Relaxed structures: Fm-3m YN(100) on P21/c HfO2(10-1)

6 cells of YN(100) on 2 of HfO2(10-1), with [011] along [101]; the film is strained by −0.2% and −3.0% in the plane and +0.9% along its normal. The learned potential PET-MAD placed the film on the substrate, for up to three pairs of terminations. DFT then relaxed up to 6 Å on each side of the interface, with the rest of the substrate held and the rest of the film rigid, and the same atoms of each slab alone.

The strained slab of Fm-3m YN(100) alone (60 N and 60 Y atoms), relaxed in r2SCAN+rVV10:
120
Lattice="0 6.7011 0 -10.3409 0 0 0 0 35.84" pbc="T T F"
Y -8.748 1.614 6.879
Y -5.301 1.613 6.879
Y -1.855 1.613 6.88
N -7.028 3.289 6.928
N -3.582 3.289 6.928
N -0.135 3.289 6.928
Y -8.749 4.964 6.879
Y -5.302 4.963 6.88
Y -1.855 4.963 6.88
N -7.029 6.64 6.927
N -3.581 6.639 6.928
N -0.134 6.639 6.928
N -8.751 1.616 9.272
N -5.304 1.616 9.272
N -1.857 1.616 9.272
Y -7.024 3.289 9.287
Y -3.577 3.289 9.287
Y -0.13 3.29 9.288
N -8.752 4.966 9.272
N -5.305 4.966 9.272
N -1.857 4.967 9.272
Y -7.024 6.64 9.287
Y -3.576 6.64 9.288
Y -0.13 6.64 9.287
Y -8.748 1.615 11.759
Y -5.301 1.615 11.759
Y -1.854 1.615 11.759
N -7.025 3.291 11.759
N -3.578 3.291 11.759
N -0.131 3.291 11.759
Y -8.748 4.966 11.759
Y -5.301 4.966 11.759
Y -1.854 4.966 11.759
N -7.025 6.641 11.759
N -3.578 6.641 11.759
N -0.131 6.641 11.759
N -8.748 1.615 14.224
N -5.301 1.615 14.224
N -1.854 1.615 14.224
Y -7.025 3.291 14.224
Y -3.578 3.291 14.224
Y -0.131 3.291 14.224
N -8.748 4.966 14.224
N -5.301 4.966 14.224
N -1.854 4.966 14.224
Y -7.025 6.641 14.224
Y -3.578 6.641 14.224
Y -0.131 6.641 14.224
Y -8.748 1.615 16.689
Y -5.301 1.615 16.689
Y -1.854 1.615 16.689
N -7.025 3.291 16.689
N -3.578 3.291 16.689
N -0.131 3.291 16.689
Y -8.748 4.966 16.689
Y -5.301 4.966 16.689
Y -1.854 4.966 16.689
N -7.025 6.641 16.689
N -3.578 6.641 16.689
N -0.131 6.641 16.689
N -8.748 1.615 19.154
N -5.301 1.615 19.154
N -1.854 1.615 19.154
Y -7.025 3.291 19.154
Y -3.578 3.291 19.154
Y -0.131 3.291 19.154
N -8.748 4.966 19.154
N -5.301 4.966 19.154
N -1.854 4.966 19.154
Y -7.025 6.641 19.154
Y -3.578 6.641 19.154
Y -0.131 6.641 19.154
Y -8.748 1.615 21.619
Y -5.301 1.615 21.619
Y -1.854 1.615 21.619
N -7.025 3.291 21.619
N -3.578 3.291 21.619
N -0.131 3.291 21.619
Y -8.748 4.966 21.619
Y -5.301 4.966 21.619
Y -1.854 4.966 21.619
N -7.025 6.641 21.619
N -3.578 6.641 21.619
N -0.131 6.641 21.619
N -8.748 1.615 24.084
N -5.301 1.615 24.084
N -1.854 1.615 24.084
Y -7.025 3.291 24.084
Y -3.578 3.291 24.084
Y -0.131 3.291 24.084
N -8.748 4.966 24.084
N -5.301 4.966 24.084
N -1.854 4.966 24.084
Y -7.025 6.641 24.084
Y -3.578 6.641 24.084
Y -0.131 6.641 24.084
Y -8.746 1.615 26.554
Y -5.299 1.615 26.554
Y -1.852 1.615 26.554
N -7.029 3.291 26.569
N -3.582 3.291 26.569
N -0.135 3.291 26.569
Y -8.746 4.966 26.554
Y -5.299 4.966 26.554
Y -1.852 4.966 26.554
N -7.029 6.641 26.569
N -3.582 6.641 26.569
N -0.135 6.641 26.569
N -8.752 1.613 28.913
N -5.305 1.613 28.913
N -1.858 1.613 28.913
N -8.752 4.964 28.913
N -5.305 4.964 28.913
N -1.858 4.964 28.913
Y -7.025 3.289 28.961
Y -3.578 3.289 28.961
Y -0.131 3.289 28.961
Y -7.025 6.64 28.961
Y -3.578 6.64 28.961
Y -0.131 6.64 28.961
